Relaxed structures from a DFT study of the fcc Cu(111) / D513 Pd2Al3(11-20) junction

They can include metastable forms and reference structures, such as a clean host or a free molecule. Learned potentials proposed many of the starting structures, and made any amorphous part.

The stack (Al45Cu100Pd30), relaxed in r2SCAN under constraints:
175
Lattice="8.852 0 0 0.0036 12.645 0 0 0 33" pbc="T T F"
Cu 1.54 0 6.5
Cu 5.966 0 6.5
Cu 3.753 1.264 6.5
Cu 8.179 1.264 6.5
Cu 1.541 2.529 6.5
Cu 5.967 2.529 6.5
Cu 3.754 3.793 6.5
Cu 8.18 3.793 6.5
Cu 1.541 5.058 6.5
Cu 5.967 5.058 6.5
Cu 3.755 6.322 6.5
Cu 8.181 6.322 6.5
Cu 1.542 7.587 6.5
Cu 5.968 7.587 6.5
Cu 3.755 8.851 6.5
Cu 8.181 8.851 6.5
Cu 1.543 10.116 6.5
Cu 5.969 10.116 6.5
Cu 3.756 11.38 6.5
Cu 8.182 11.38 6.5
Cu 3.002 0 8.557
Cu 7.428 0 8.557
Cu 0.79 1.264 8.557
Cu 5.216 1.264 8.557
Cu 3.003 2.529 8.557
Cu 7.429 2.529 8.557
Cu 0.79 3.793 8.557
Cu 5.216 3.793 8.557
Cu 3.004 5.058 8.557
Cu 7.43 5.058 8.557
Cu 0.791 6.322 8.557
Cu 5.217 6.322 8.557
Cu 3.004 7.587 8.557
Cu 7.43 7.587 8.557
Cu 0.792 8.851 8.557
Cu 5.218 8.851 8.557
Cu 3.005 10.116 8.557
Cu 7.431 10.116 8.557
Cu 0.793 11.38 8.557
Cu 5.219 11.38 8.557
Cu 0.043 0.009 10.614
Cu 2.256 1.269 10.61
Cu 6.69 1.257 10.61
Cu 0.047 2.541 10.612
Cu 4.477 2.518 10.603
Cu 2.259 3.797 10.602
Cu 6.682 3.79 10.615
Cu 0.045 5.058 10.611
Cu 4.466 5.056 10.615
Cu 2.26 6.329 10.611
Cu 6.68 6.312 10.603
Cu 0.044 7.586 10.6
Cu 4.466 7.579 10.608
Cu 6.681 8.833 10.594
Cu 2.244 8.858 10.607
Cu 0.05 10.122 10.601
Cu 4.466 10.104 10.597
Cu 2.261 11.388 10.613
Cu 6.69 11.365 10.601
Cu 4.477 12.633 10.599
Cu 3.729 1.233 12.648
Cu 3.734 3.759 12.646
Cu 3.677 8.827 12.646
Cu 8.143 8.869 12.635
Cu 5.931 10.07 12.637
Cu 5.959 12.608 12.645
Cu 1.504 0.013 12.68
Cu 8.176 1.309 12.679
Cu 1.523 2.547 12.67
Cu 5.964 2.504 12.671
Cu 8.132 3.809 12.686
Cu 1.513 5.075 12.658
Cu 5.92 5.053 12.679
Cu 3.726 6.312 12.696
Cu 8.141 6.333 12.656
Cu 5.915 7.547 12.658
Cu 1.489 7.598 12.67
Cu 1.515 10.145 12.684
Cu 3.737 11.34 12.656
Cu 8.162 11.389 12.662
Cu 5.068 8.753 14.645
Cu 7.476 0.115 14.671
Cu 5.202 1.19 14.668
Cu 3 2.465 14.719
Cu 5.221 3.717 14.7
Cu 0.733 3.837 14.687
Cu 3.015 4.968 14.681
Cu 7.347 5.151 14.725
Cu 0.721 6.338 14.723
Cu 7.361 7.679 14.673
Cu 0.727 8.942 14.687
Cu 7.353 10.181 14.703
Cu 5.23 11.322 14.694
Cu 3.002 12.513 14.672
Cu 0.821 1.329 14.78
Cu 2.889 7.482 14.764
Cu 2.97 10.059 14.815
Cu 0.742 11.41 14.802
Cu 7.414 2.595 14.902
Cu 5.162 6.279 14.91
Al 0.294 0.174 16.871
Al 1.33 2.977 16.911
Pd 3.862 3.665 16.95
Al 6.311 4.34 16.858
Pd 8.76 5.03 16.946
Al 2.441 5.731 16.92
Al 3.456 8.558 16.865
Al 8.459 9.921 16.891
Al 4.161 11.417 16.897
Pd 2.801 0.9 16.959
Al 5.363 1.479 17.049
Al 7.256 7.177 17.021
Pd 0.966 7.808 16.956
Pd 5.91 9.29 16.954
Pd 6.723 12.014 16.955
Al 7.207 0.897 19.033
Pd 0.9 1.491 19.035
Al 3.336 2.275 19.017
Pd 5.8 2.995 19.038
Al 8.354 3.56 19.027
Al 4.27 5.135 19.026
Pd 6.824 5.693 19.038
Al 0.432 6.429 19.013
Pd 2.872 7.209 19.032
Al 5.418 7.791 19.027
Al 1.325 9.333 19.018
Pd 3.873 9.927 19.008
Al 6.316 10.661 19.026
Pd 8.756 11.413 19.009
Al 2.449 12.01 19.017
Al 0.408 0.129 21.141
Pd 2.844 0.875 21.136
Al 5.391 1.453 21.136
Al 1.322 3.025 21.139
Pd 3.872 3.607 21.145
Pd 8.754 5.091 21.144
Al 2.451 5.674 21.137
Al 7.232 7.241 21.134
Pd 0.927 7.822 21.136
Al 3.365 8.567 21.141
Pd 5.798 9.306 21.143
Al 8.352 9.885 21.128
Al 4.276 11.457 21.126
Pd 6.83 12.034 21.143
Al 6.313 4.347 21.153
Al 7.224 0.92 23.25
Pd 0.927 1.496 23.25
Al 3.361 2.242 23.25
Pd 5.795 2.988 23.25
Al 8.35 3.565 23.25
Al 4.275 5.135 23.25
Pd 6.83 5.711 23.25
Al 0.412 6.457 23.25
Pd 2.845 7.203 23.25
Al 5.4 7.78 23.25
Al 1.325 9.35 23.25
Pd 3.88 9.926 23.25
Al 6.314 10.672 23.25
Pd 8.748 11.418 23.25
Al 2.451 11.995 23.25
Al 0.41 0.135 25.367
Pd 2.843 0.88 25.367
Al 5.399 1.457 25.367
Al 1.323 3.027 25.367
Pd 3.878 3.604 25.367
Al 6.312 4.35 25.367
Pd 8.746 5.095 25.367
Al 2.449 5.672 25.367
Al 7.226 7.242 25.367
Pd 0.929 7.819 25.367
Al 3.363 8.565 25.367
Pd 5.797 9.31 25.367
Al 8.352 9.887 25.367
Al 4.276 11.457 25.367
Pd 6.832 12.034 25.367

The stack (Al45Cu100Pd30), relaxed in r2SCAN under constraints:
175
Lattice="8.852 0 0 0.0036 12.645 0 0 0 33" pbc="T T F"
Cu 1.54 0 6.5
Cu 5.966 0 6.5
Cu 3.753 1.264 6.5
Cu 8.179 1.264 6.5
Cu 1.541 2.529 6.5
Cu 5.967 2.529 6.5
Cu 3.754 3.793 6.5
Cu 8.18 3.793 6.5
Cu 1.541 5.058 6.5
Cu 5.967 5.058 6.5
Cu 3.755 6.322 6.5
Cu 8.181 6.322 6.5
Cu 1.542 7.587 6.5
Cu 5.968 7.587 6.5
Cu 3.755 8.851 6.5
Cu 8.181 8.851 6.5
Cu 1.543 10.116 6.5
Cu 5.969 10.116 6.5
Cu 3.756 11.38 6.5
Cu 8.182 11.38 6.5
Cu 3.002 0 8.557
Cu 7.428 0 8.557
Cu 0.79 1.264 8.557
Cu 5.216 1.264 8.557
Cu 3.003 2.529 8.557
Cu 7.429 2.529 8.557
Cu 0.79 3.793 8.557
Cu 5.216 3.793 8.557
Cu 3.004 5.058 8.557
Cu 7.43 5.058 8.557
Cu 0.791 6.322 8.557
Cu 5.217 6.322 8.557
Cu 3.004 7.587 8.557
Cu 7.43 7.587 8.557
Cu 0.792 8.851 8.557
Cu 5.218 8.851 8.557
Cu 3.005 10.116 8.557
Cu 7.431 10.116 8.557
Cu 0.793 11.38 8.557
Cu 5.219 11.38 8.557
Cu 0.044 0.005 10.616
Cu 2.261 1.261 10.61
Cu 6.684 1.267 10.608
Cu 0.045 2.533 10.603
Cu 4.464 2.52 10.612
Cu 2.246 3.796 10.614
Cu 6.683 3.784 10.601
Cu 4.463 5.043 10.601
Cu 0.046 5.068 10.608
Cu 2.254 6.32 10.611
Cu 6.683 6.316 10.597
Cu 0.035 7.596 10.608
Cu 4.465 7.568 10.593
Cu 2.25 8.848 10.6
Cu 6.688 8.852 10.599
Cu 0.047 10.13 10.611
Cu 4.476 10.099 10.602
Cu 2.262 11.377 10.602
Cu 6.684 11.384 10.615
Cu 4.475 12.638 10.615
Cu 8.147 3.818 12.649
Cu 5.932 5.041 12.638
Cu 5.928 7.587 12.627
Cu 3.706 8.802 12.637
Cu 3.744 11.332 12.647
Cu 5.951 0.026 12.677
Cu 3.738 1.237 12.688
Cu 8.154 1.29 12.67
Cu 1.509 2.515 12.661
Cu 5.912 2.52 12.668
Cu 3.687 3.771 12.669
Cu 1.508 5.066 12.699
Cu 3.712 6.271 12.661
Cu 8.131 6.344 12.666
Cu 1.477 7.576 12.656
Cu 8.16 8.895 12.673
Cu 1.52 10.106 12.661
Cu 5.956 10.104 12.663
Cu 8.142 11.402 12.689
Cu 1.521 12.636 12.663
Cu 0.77 1.244 14.726
Cu 2.965 2.409 14.747
Cu 7.338 2.622 14.681
Cu 0.764 3.772 14.685
Cu 5.102 3.816 14.678
Cu 7.365 5.11 14.719
Cu 5.206 6.342 14.661
Cu 2.902 7.432 14.666
Cu 7.37 7.735 14.666
Cu 5.112 8.862 14.679
Cu 2.99 10.038 14.714
Cu 0.77 11.322 14.688
Cu 5.279 11.419 14.665
Cu 3.023 12.527 14.684
Cu 7.432 0.11 14.768
Cu 0.678 6.281 14.77
Cu 0.778 8.844 14.775
Cu 5.186 1.282 14.898
Cu 2.95 4.981 14.896
Cu 7.394 10.18 14.853
Al 3.88 3.309 16.858
Pd 6.328 3.983 16.942
Al 0.012 4.673 16.882
Al 0.959 7.498 16.877
Al 5.99 8.872 16.935
Al 1.729 10.366 16.878
Al 6.708 11.74 16.865
Al 2.886 0.476 17.008
Al 7.741 1.917 16.961
Pd 1.423 2.605 16.955
Al 4.73 6.167 17.012
Pd 7.309 6.725 16.96
Pd 3.414 8.307 16.964
Pd 4.265 11.027 16.955
Pd 0.335 12.457 16.951
Pd 7.29 0.439 19.038
Al 0.882 1.206 19.013
Pd 3.337 1.955 19.041
Al 5.888 2.518 19.026
Al 1.8 4.087 19.025
Pd 4.355 4.657 19.029
Al 6.812 5.374 19.019
Pd 0.399 6.157 19.026
Al 2.943 6.757 19.03
Al 7.709 8.279 19.02
Pd 1.401 8.883 19.015
Al 3.84 9.648 19.03
Pd 6.287 10.371 19.015
Al 8.837 10.956 19.02
Al 4.746 12.511 19.03
Al 2.926 0.412 21.137
Al 7.706 1.979 21.138
Pd 1.402 2.562 21.142
Pd 6.281 4.045 21.145
Al 8.832 4.627 21.137
Al 4.762 6.199 21.133
Pd 7.311 6.775 21.137
Al 0.894 7.521 21.14
Pd 3.329 8.263 21.143
Al 5.882 8.839 21.129
Al 1.807 10.412 21.132
Pd 4.361 10.992 21.146
Al 6.796 11.729 21.146
Pd 0.382 12.475 21.139
Al 3.842 3.306 21.152
Pd 7.309 0.452 23.251
Al 0.891 1.198 23.251
Pd 3.324 1.943 23.251
Al 5.879 2.52 23.251
Al 1.804 4.09 23.251
Pd 4.359 4.667 23.251
Al 6.793 5.413 23.251
Pd 0.375 6.158 23.251
Al 2.93 6.735 23.251
Al 7.707 8.305 23.251
Pd 1.41 8.882 23.251
Al 3.844 9.628 23.251
Pd 6.277 10.373 23.251
Al 8.832 10.95 23.251
Al 4.757 12.52 23.251
Al 2.928 0.413 25.368
Al 7.705 1.982 25.368
Pd 1.408 2.559 25.368
Al 3.842 3.305 25.368
Pd 6.276 4.051 25.368
Al 8.831 4.628 25.368
Al 4.755 6.197 25.368
Pd 7.311 6.774 25.368
Al 0.892 7.52 25.368
Pd 3.326 8.266 25.368
Al 5.881 8.843 25.368
Al 1.806 10.412 25.368
Pd 4.361 10.989 25.368
Al 6.795 11.735 25.368
Pd 0.377 12.481 25.368

The stack (Al45Cu99Pd30), relaxed in r2SCAN under constraints:
174
Lattice="8.852 0 0 0.0036 12.645 0 0 0 33" pbc="T T F"
Cu 1.54 0 6.5
Cu 5.966 0 6.5
Cu 3.753 1.264 6.5
Cu 8.179 1.264 6.5
Cu 1.541 2.529 6.5
Cu 5.967 2.529 6.5
Cu 3.754 3.793 6.5
Cu 8.18 3.793 6.5
Cu 1.541 5.058 6.5
Cu 5.967 5.058 6.5
Cu 3.755 6.322 6.5
Cu 8.181 6.322 6.5
Cu 1.542 7.587 6.5
Cu 5.968 7.587 6.5
Cu 3.755 8.851 6.5
Cu 8.181 8.851 6.5
Cu 1.543 10.116 6.5
Cu 5.969 10.116 6.5
Cu 3.756 11.38 6.5
Cu 8.182 11.38 6.5
Cu 3.002 0 8.557
Cu 7.428 0 8.557
Cu 0.79 1.264 8.557
Cu 5.216 1.264 8.557
Cu 3.003 2.529 8.557
Cu 7.429 2.529 8.557
Cu 0.79 3.793 8.557
Cu 5.216 3.793 8.557
Cu 3.004 5.058 8.557
Cu 7.43 5.058 8.557
Cu 0.791 6.322 8.557
Cu 5.217 6.322 8.557
Cu 3.004 7.587 8.557
Cu 7.43 7.587 8.557
Cu 0.792 8.851 8.557
Cu 5.218 8.851 8.557
Cu 3.005 10.116 8.557
Cu 7.431 10.116 8.557
Cu 0.793 11.38 8.557
Cu 5.219 11.38 8.557
Cu 0.03 0.002 10.598
Cu 2.231 1.271 10.599
Cu 6.672 1.25 10.597
Cu 0.037 2.542 10.603
Cu 4.458 2.514 10.589
Cu 2.255 3.797 10.606
Cu 6.685 3.783 10.599
Cu 4.476 5.044 10.601
Cu 0.049 5.071 10.614
Cu 2.265 6.328 10.609
Cu 6.695 6.316 10.617
Cu 0.053 7.601 10.616
Cu 4.489 7.568 10.611
Cu 6.686 8.845 10.625
Cu 2.262 8.855 10.598
Cu 0.041 10.118 10.614
Cu 4.467 10.108 10.611
Cu 2.257 11.387 10.605
Cu 6.673 11.367 10.607
Cu 4.465 12.633 10.602
Cu 3.657 1.235 12.622
Cu 8.126 1.299 12.636
Cu 5.913 2.507 12.634
Cu 3.73 3.749 12.643
Cu 3.748 8.79 12.638
Cu 1.516 10.128 12.647
Cu 1.467 0.01 12.655
Cu 1.494 2.56 12.675
Cu 8.139 3.834 12.668
Cu 5.943 5.046 12.657
Cu 1.512 5.073 12.668
Cu 3.761 6.277 12.666
Cu 8.18 6.373 12.686
Cu 5.976 7.533 12.707
Cu 1.538 7.597 12.671
Cu 8.14 8.872 12.704
Cu 5.914 10.098 12.69
Cu 3.726 11.359 12.676
Cu 8.125 11.399 12.658
Cu 5.91 12.612 12.66
Cu 5.038 1.207 14.61
Cu 2.989 4.915 14.641
Cu 7.357 0.134 14.689
Cu 0.723 1.349 14.687
Cu 7.317 2.633 14.688
Cu 5.205 3.827 14.68
Cu 7.375 5.261 14.69
Cu 3.024 7.46 14.703
Cu 5.219 8.714 14.689
Cu 0.784 8.886 14.687
Cu 3.061 10 14.656
Cu 7.318 10.233 14.736
Cu 0.711 11.362 14.7
Cu 2.873 12.518 14.718
Cu 2.952 2.471 14.791
Cu 0.699 3.823 14.774
Cu 0.804 6.366 14.771
Cu 7.453 7.702 14.927
Cu 5.157 11.377 14.899
Al 5.318 6.436 16.356
Al 3.351 0.903 16.834
Al 0.208 5.159 16.838
Al 6.28 9.233 16.835
Pd 0.879 0.104 16.927
Pd 5.843 1.569 16.939
Al 8.381 2.215 16.861
Al 4.108 3.735 16.878
Pd 6.659 4.302 16.906
Pd 2.723 5.849 16.921
Al 1.277 7.931 16.909
Pd 3.813 8.585 16.916
Pd 8.712 9.973 16.927
Al 2.386 10.674 16.883
Al 7.16 12.076 16.969
Al 7.078 5.839 18.92
Al 5.332 0.074 18.991
Al 1.243 1.633 18.987
Pd 3.797 2.228 18.974
Al 6.237 2.953 18.992
Pd 8.665 3.716 18.965
Al 2.358 4.3 18.977
Pd 0.83 6.427 18.996
Al 3.308 7.166 18.963
Pd 5.724 7.921 18.98
Al 8.266 8.481 18.996
Al 4.196 10.062 18.982
Pd 6.751 10.626 19.001
Al 0.356 11.37 18.982
Pd 2.797 12.151 18.991
Pd 0.842 0.112 21.096
Al 3.28 0.858 21.1
Pd 5.715 1.595 21.104
Al 8.268 2.179 21.086
Al 4.194 3.751 21.092
Pd 6.743 4.324 21.098
Al 0.318 5.076 21.096
Pd 2.766 5.811 21.095
Al 5.321 6.391 21.076
Al 1.243 7.96 21.094
Pd 3.788 8.538 21.1
Al 6.229 9.263 21.098
Pd 8.668 10.024 21.104
Al 2.371 10.607 21.091
Al 7.15 12.174 21.095
Al 5.314 0.068 23.207
Al 1.239 1.638 23.207
Pd 3.794 2.215 23.207
Al 6.228 2.96 23.207
Pd 8.662 3.706 23.207
Al 2.365 4.283 23.207
Al 7.141 5.853 23.207
Pd 0.845 6.43 23.207
Al 3.278 7.175 23.207
Pd 5.712 7.921 23.207
Al 8.267 8.498 23.207
Al 4.192 10.068 23.207
Pd 6.747 10.645 23.207
Al 0.329 11.39 23.207
Pd 2.763 12.136 23.207
Pd 0.843 0.107 25.324
Al 3.277 0.853 25.324
Pd 5.71 1.599 25.324
Al 8.265 2.175 25.324
Al 4.19 3.745 25.324
Pd 6.745 4.322 25.324
Al 0.327 5.068 25.324
Pd 2.761 5.814 25.324
Al 5.316 6.39 25.324
Al 1.241 7.96 25.324
Pd 3.796 8.537 25.324
Al 6.23 9.283 25.324
Pd 8.663 10.029 25.324
Al 2.366 10.605 25.324
Al 7.143 12.175 25.324

The stack (Al45Cu100Pd30), relaxed in r2SCAN under constraints:
175
Lattice="8.852 0 0 0.0036 12.645 0 0 0 33" pbc="T T F"
Cu 1.54 0 6.5
Cu 5.966 0 6.5
Cu 3.753 1.264 6.5
Cu 8.179 1.264 6.5
Cu 1.541 2.529 6.5
Cu 5.967 2.529 6.5
Cu 3.754 3.793 6.5
Cu 8.18 3.793 6.5
Cu 1.541 5.058 6.5
Cu 5.967 5.058 6.5
Cu 3.755 6.322 6.5
Cu 8.181 6.322 6.5
Cu 1.542 7.587 6.5
Cu 5.968 7.587 6.5
Cu 3.755 8.851 6.5
Cu 8.181 8.851 6.5
Cu 1.543 10.116 6.5
Cu 5.969 10.116 6.5
Cu 3.756 11.38 6.5
Cu 8.182 11.38 6.5
Cu 3.002 0 8.557
Cu 7.428 0 8.557
Cu 0.79 1.264 8.557
Cu 5.216 1.264 8.557
Cu 3.003 2.529 8.557
Cu 7.429 2.529 8.557
Cu 0.79 3.793 8.557
Cu 5.216 3.793 8.557
Cu 3.004 5.058 8.557
Cu 7.43 5.058 8.557
Cu 0.791 6.322 8.557
Cu 5.217 6.322 8.557
Cu 3.004 7.587 8.557
Cu 7.43 7.587 8.557
Cu 0.792 8.851 8.557
Cu 5.218 8.851 8.557
Cu 3.005 10.116 8.557
Cu 7.431 10.116 8.557
Cu 0.793 11.38 8.557
Cu 5.219 11.38 8.557
Cu 2.258 1.245 10.603
Cu 6.684 1.271 10.606
Cu 0.038 2.528 10.612
Cu 4.481 2.522 10.588
Cu 2.258 3.778 10.581
Cu 6.685 3.799 10.612
Cu 0.035 5.054 10.605
Cu 4.482 5.075 10.594
Cu 2.262 6.313 10.599
Cu 6.687 6.342 10.608
Cu 0.049 7.588 10.612
Cu 4.471 7.594 10.622
Cu 2.264 8.841 10.62
Cu 6.679 8.859 10.611
Cu 0.044 10.111 10.607
Cu 4.469 10.107 10.627
Cu 2.25 11.365 10.605
Cu 6.683 11.376 10.613
Cu 0.04 12.639 10.607
Cu 4.47 12.631 10.591
Cu 5.935 0.025 12.64
Cu 3.749 1.25 12.63
Cu 1.508 2.5 12.637
Cu 3.756 3.821 12.583
Cu 1.505 5.009 12.617
Cu 8.15 1.266 12.674
Cu 5.952 2.555 12.679
Cu 8.151 3.79 12.701
Cu 5.962 5.101 12.656
Cu 3.72 6.342 12.675
Cu 8.15 6.326 12.661
Cu 1.527 7.551 12.666
Cu 5.928 7.62 12.698
Cu 3.719 8.844 12.726
Cu 8.122 8.846 12.666
Cu 1.495 10.084 12.672
Cu 5.92 10.124 12.699
Cu 3.695 11.373 12.659
Cu 8.146 11.358 12.669
Cu 1.505 12.614 12.664
Cu 3.057 2.596 14.544
Cu 2.917 5.055 14.626
Cu 2.982 0.068 14.732
Cu 0.792 1.19 14.732
Cu 5.217 3.908 14.685
Cu 0.805 6.209 14.653
Cu 5.122 6.379 14.735
Cu 0.689 8.71 14.669
Cu 5.127 11.494 14.656
Cu 7.42 12.594 14.673
Cu 5.214 1.358 14.752
Cu 7.391 2.528 14.808
Cu 0.765 3.677 14.776
Cu 7.45 5.047 14.774
Cu 7.34 7.53 14.76
Cu 2.921 10.145 14.754
Cu 7.373 10.091 14.773
Cu 0.754 11.306 14.76
Cu 2.953 7.602 14.888
Cu 5.179 8.905 14.861
Al 0.08 2.228 16.821
Al 3.684 9.166 16.849
Al 1.828 12.216 16.843
Al 4.374 0.293 16.89
Al 1.499 4.791 16.921
Pd 4.008 5.087 16.87
Al 6.348 5.97 16.853
Pd 8.722 6.687 16.91
Al 8.162 11.403 16.894
Pd 6.787 0.947 16.965
Pd 2.669 2.229 16.962
Al 5.318 2.944 16.956
Al 7.322 8.784 16.964
Pd 1.108 9.605 16.982
Pd 5.755 10.717 16.978
Pd 8.802 0.343 18.898
Al 3.359 3.786 18.948
Al 4.235 6.66 18.943
Al 0.479 7.999 18.948
Pd 3.799 11.459 18.932
Pd 0.909 3.097 19.032
Pd 5.809 4.55 19.004
Al 8.372 5.154 18.976
Pd 6.849 7.264 19.034
Al 6.294 12.2 18.999
Al 2.477 0.939 19.142
Al 7.195 2.471 19.057
Pd 2.869 8.738 19.117
Al 5.418 9.311 19.093
Al 1.283 10.863 19.16
Al 4.279 0.346 21.119
Pd 6.823 0.938 21.115
Al 0.399 1.69 21.114
Pd 2.856 2.437 21.134
Al 5.4 3.019 21.122
Al 1.321 4.59 21.129
Pd 3.873 5.145 21.118
Al 6.311 5.906 21.123
Pd 8.762 6.658 21.13
Al 2.457 7.208 21.136
Al 7.235 8.792 21.135
Al 3.365 10.136 21.142
Pd 5.799 10.868 21.129
Al 8.336 11.461 21.13
Pd 0.912 9.377 21.157
Pd 8.746 0.33 23.24
Al 2.449 0.906 23.24
Al 7.226 2.476 23.24
Pd 0.929 3.053 23.24
Al 3.363 3.799 23.24
Pd 5.796 4.545 23.24
Al 8.352 5.121 23.24
Al 4.276 6.691 23.24
Pd 6.831 7.268 23.24
Al 0.413 8.014 23.24
Pd 2.847 8.76 23.24
Al 5.402 9.336 23.24
Al 1.327 10.906 23.24
Pd 3.882 11.483 23.24
Al 6.316 12.229 23.24
Al 4.275 0.369 25.358
Pd 6.83 0.946 25.358
Al 0.411 1.691 25.358
Pd 2.845 2.437 25.358
Al 5.4 3.014 25.358
Al 1.325 4.584 25.358
Pd 3.88 5.161 25.358
Al 6.314 5.906 25.358
Pd 8.748 6.652 25.358
Al 2.451 7.229 25.358
Al 7.228 8.799 25.358
Pd 0.931 9.376 25.358
Al 3.365 10.121 25.358
Pd 5.798 10.867 25.358
Al 8.353 11.444 25.358

The stack (Al45Cu99Pd30), relaxed in r2SCAN under constraints:
174
Lattice="8.852 0 0 0.0036 12.645 0 0 0 33" pbc="T T F"
Cu 1.54 0 6.5
Cu 5.966 0 6.5
Cu 3.753 1.264 6.5
Cu 8.179 1.264 6.5
Cu 1.541 2.529 6.5
Cu 5.967 2.529 6.5
Cu 3.754 3.793 6.5
Cu 8.18 3.793 6.5
Cu 1.541 5.058 6.5
Cu 5.967 5.058 6.5
Cu 3.755 6.322 6.5
Cu 8.181 6.322 6.5
Cu 1.542 7.587 6.5
Cu 5.968 7.587 6.5
Cu 3.755 8.851 6.5
Cu 8.181 8.851 6.5
Cu 1.543 10.116 6.5
Cu 5.969 10.116 6.5
Cu 3.756 11.38 6.5
Cu 8.182 11.38 6.5
Cu 3.002 0 8.557
Cu 7.428 0 8.557
Cu 0.79 1.264 8.557
Cu 5.216 1.264 8.557
Cu 3.003 2.529 8.557
Cu 7.429 2.529 8.557
Cu 0.79 3.793 8.557
Cu 5.216 3.793 8.557
Cu 3.004 5.058 8.557
Cu 7.43 5.058 8.557
Cu 0.791 6.322 8.557
Cu 5.217 6.322 8.557
Cu 3.004 7.587 8.557
Cu 7.43 7.587 8.557
Cu 0.792 8.851 8.557
Cu 5.218 8.851 8.557
Cu 3.005 10.116 8.557
Cu 7.431 10.116 8.557
Cu 0.793 11.38 8.557
Cu 5.219 11.38 8.557
Cu 4.476 0.036 10.619
Cu 2.243 1.239 10.603
Cu 6.667 1.285 10.609
Cu 0.027 2.514 10.591
Cu 4.433 2.544 10.608
Cu 2.229 3.788 10.605
Cu 6.66 3.812 10.597
Cu 0.017 5.044 10.61
Cu 4.464 5.075 10.597
Cu 2.244 6.29 10.589
Cu 6.669 6.342 10.616
Cu 0.036 7.569 10.599
Cu 4.488 7.609 10.596
Cu 2.276 8.829 10.587
Cu 6.698 8.869 10.629
Cu 0.056 10.094 10.619
Cu 4.488 10.142 10.609
Cu 2.277 11.367 10.593
Cu 6.685 11.403 10.637
Cu 0.025 12.626 10.609
Cu 1.48 2.479 12.627
Cu 5.845 2.59 12.63
Cu 8.102 3.713 12.65
Cu 3.661 3.885 12.645
Cu 3.694 6.409 12.608
Cu 1.516 7.553 12.606
Cu 3.753 8.926 12.647
Cu 1.594 10.047 12.634
Cu 1.453 12.535 12.632
Cu 5.945 0.106 12.726
Cu 8.127 1.237 12.671
Cu 3.642 1.32 12.709
Cu 1.401 5.011 12.703
Cu 5.918 5.094 12.682
Cu 8.093 6.271 12.677
Cu 5.941 7.641 12.708
Cu 8.212 8.748 12.71
Cu 5.953 10.144 12.691
Cu 8.163 11.257 12.703
Cu 3.784 11.478 12.664
Cu 2.812 5.377 14.629
Cu 0.182 2.462 14.685
Cu 2.789 2.864 14.712
Cu 5.086 3.89 14.683
Cu 7.535 4.762 14.748
Cu 5.026 6.382 14.655
Cu 0.618 6.608 14.663
Cu 2.787 7.954 14.676
Cu 7.454 9.737 14.735
Cu 8.173 12.549 14.725
Cu 6.644 1.865 14.782
Cu 5.072 8.944 14.761
Cu 0.897 10.631 14.816
Cu 5.83 11.534 14.782
Cu 1.881 0.479 14.863
Cu 7.188 7.353 14.932
Cu 3.373 11.005 14.932
Cu 4.355 0.81 14.971
Cu 1.032 4.303 15.943
Al 0.377 8.745 16.525
Al 6.367 0.399 16.814
Al 7.546 3.194 16.803
Al 8.328 6.081 16.831
Al 5.408 10.252 16.822
Pd 0.099 1.089 16.912
Al 2.553 1.776 16.866
Pd 4.998 2.514 16.89
Al 3.467 4.595 16.868
Pd 5.945 5.296 16.868
Pd 2.004 6.682 16.896
Al 4.529 7.393 16.853
Pd 2.948 9.423 16.873
Pd 7.939 10.973 16.896
Al 1.649 11.592 16.929
Al 5.479 3.899 18.949
Al 7.529 9.448 18.918
Pd 2.008 0.43 19.003
Al 4.571 1.004 18.967
Al 0.472 2.58 18.98
Pd 3.045 3.138 18.997
Pd 7.9 4.654 18.972
Al 1.603 5.215 18.962
Al 6.356 6.795 18.958
Pd 0.06 7.378 18.956
Al 2.495 8.103 18.951
Pd 4.948 8.874 18.965
Al 3.421 10.987 18.969
Pd 5.985 11.578 18.961
Al 8.408 12.358 18.965
Al 6.379 0.473 21.081
Pd 0.071 1.057 21.092
Al 2.517 1.793 21.1
Pd 4.959 2.539 21.091
Al 7.498 3.125 21.078
Al 3.425 4.691 21.079
Pd 5.967 5.274 21.084
Al 8.404 6.025 21.076
Pd 1.991 6.753 21.081
Al 4.542 7.335 21.072
Al 0.466 8.904 21.064
Pd 3.022 9.477 21.08
Al 5.465 10.223 21.082
Pd 7.898 10.97 21.082
Al 1.592 11.541 21.086
Pd 1.986 0.438 23.194
Al 4.541 1.015 23.194
Al 0.466 2.585 23.194
Pd 3.021 3.162 23.194
Al 5.455 3.907 23.194
Pd 7.888 4.653 23.194
Al 1.591 5.23 23.194
Al 6.368 6.8 23.194
Pd 0.071 7.377 23.194
Al 2.505 8.122 23.194
Pd 4.939 8.868 23.194
Al 7.494 9.445 23.194
Al 3.419 11.015 23.194
Pd 5.974 11.592 23.194
Al 8.408 12.337 23.194
Al 6.366 0.477 25.311
Pd 0.07 1.054 25.311
Al 2.503 1.8 25.311
Pd 4.937 2.546 25.311
Al 7.492 3.122 25.311
Al 3.417 4.692 25.311
Pd 5.972 5.269 25.311
Al 8.406 6.015 25.311
Pd 1.988 6.761 25.311
Al 4.543 7.337 25.311
Al 0.468 8.907 25.311
Pd 3.023 9.484 25.311
Al 5.456 10.23 25.311
Pd 7.89 10.976 25.311
Al 1.593 11.552 25.311
